Relaxed structures: Zn0.375Cd0.625Se/Zn0.25Mg0.75Se on InP(001)

Each layer is strained to the substrate's lattice, and an alloy is one quasirandom cell.

A superlattice of the two layers (Cd15Mg17Se48Zn16), relaxed in r2SCAN:
96
Lattice="8.3226 0 0 0 8.3226 0 0 0 35.5193" pbc="T T T"
Cd 4.137 4.118 0.746
Cd 4.143 0.041 0.787
Zn 0.036 0.054 0.756
Cd 0.034 4.13 0.767
Se 6.373 0.122 2.218
Se 1.964 0.121 2.272
Se 6.241 4.047 2.344
Se 2.093 4.048 2.401
Cd 6.296 6.286 3.736
Zn 2.048 2.045 3.808
Zn 6.287 2.047 3.77
Cd 2.044 6.287 3.779
Se 4.176 1.952 5.101
Se 8.32 2.076 5.226
Se 4.182 6.343 5.288
Se 8.318 6.234 5.411
Zn 0.006 0.034 6.657
Zn 4.178 0.033 6.651
Zn 0.001 4.114 6.672
Cd 4.169 4.096 6.67
Se 2.091 0.014 7.995
Se 6.252 0.015 8.003
Se 1.965 4.156 8.133
Se 6.367 4.157 8.139
Cd 2.035 2.035 9.684
Cd 6.294 2.037 9.686
Cd 2.038 6.297 9.692
Cd 6.293 6.297 9.695
Se 4.165 2.089 11.212
Se 4.166 6.235 11.264
Se 0.002 1.956 11.353
Se 0.003 6.375 11.404
Cd 4.17 0.029 12.842
Cd 8.317 4.14 12.828
Zn 8.315 0.036 12.871
Cd 4.173 4.132 12.866
Se 1.978 0.111 14.323
Se 6.345 0.107 14.349
Se 2.068 4.055 14.449
Se 6.26 4.058 14.476
Cd 2.045 6.287 15.846
Zn 2.047 2.043 15.854
Zn 6.276 2.042 15.885
Cd 6.282 6.286 15.891
Se 4.147 2.046 17.195
Se 0.016 2.008 17.298
Se 4.144 6.251 17.418
Se 0.023 6.302 17.519
Zn 0.025 0.047 18.831
Mg 4.137 0.045 18.798
Mg 0.018 4.103 18.816
Mg 4.129 4.097 18.764
Se 6.288 0.026 20.191
Se 6.222 4.138 20.219
Se 2.027 0.027 20.292
Se 2.085 4.137 20.325
Zn 2.058 2.073 21.702
Mg 6.243 2.076 21.693
Mg 6.242 6.247 21.655
Zn 2.058 6.251 21.657
Se 0.046 2.082 23.115
Se 4.095 2.075 23.097
Se 0.053 6.24 23.101
Se 4.087 6.246 23.083
Mg 0.031 0.004 24.591
Mg 4.116 0.004 24.583
Mg 0.03 4.156 24.597
Mg 4.11 4.155 24.589
Se 6.235 4.165 26.041
Se 6.232 8.319 26.026
Se 2.076 0.05 26.123
Se 2.066 4.102 26.141
Mg 6.237 2.07 27.525
Mg 6.244 6.251 27.533
Zn 2.062 2.063 27.553
Mg 2.072 6.248 27.551
Se 0.051 2.031 28.992
Se 4.093 2.094 28.961
Se 4.156 6.226 29.004
Se 0.001 6.296 29.033
Zn 0.031 0.012 30.43
Mg 4.123 0.005 30.437
Mg 0.03 4.161 30.45
Mg 4.117 4.155 30.494
Se 6.3 0.001 31.793
Se 6.258 4.173 31.892
Se 2.012 8.31 31.92
Se 2.048 4.178 32.022
Zn 2.044 2.05 33.308
Mg 6.286 2.055 33.291
Mg 6.288 6.28 33.333
Zn 2.044 6.278 33.371
Se 4.11 2.062 34.623
Se 4.114 6.257 34.712
Se 0.06 1.983 34.755
Se 0.057 6.355 34.844
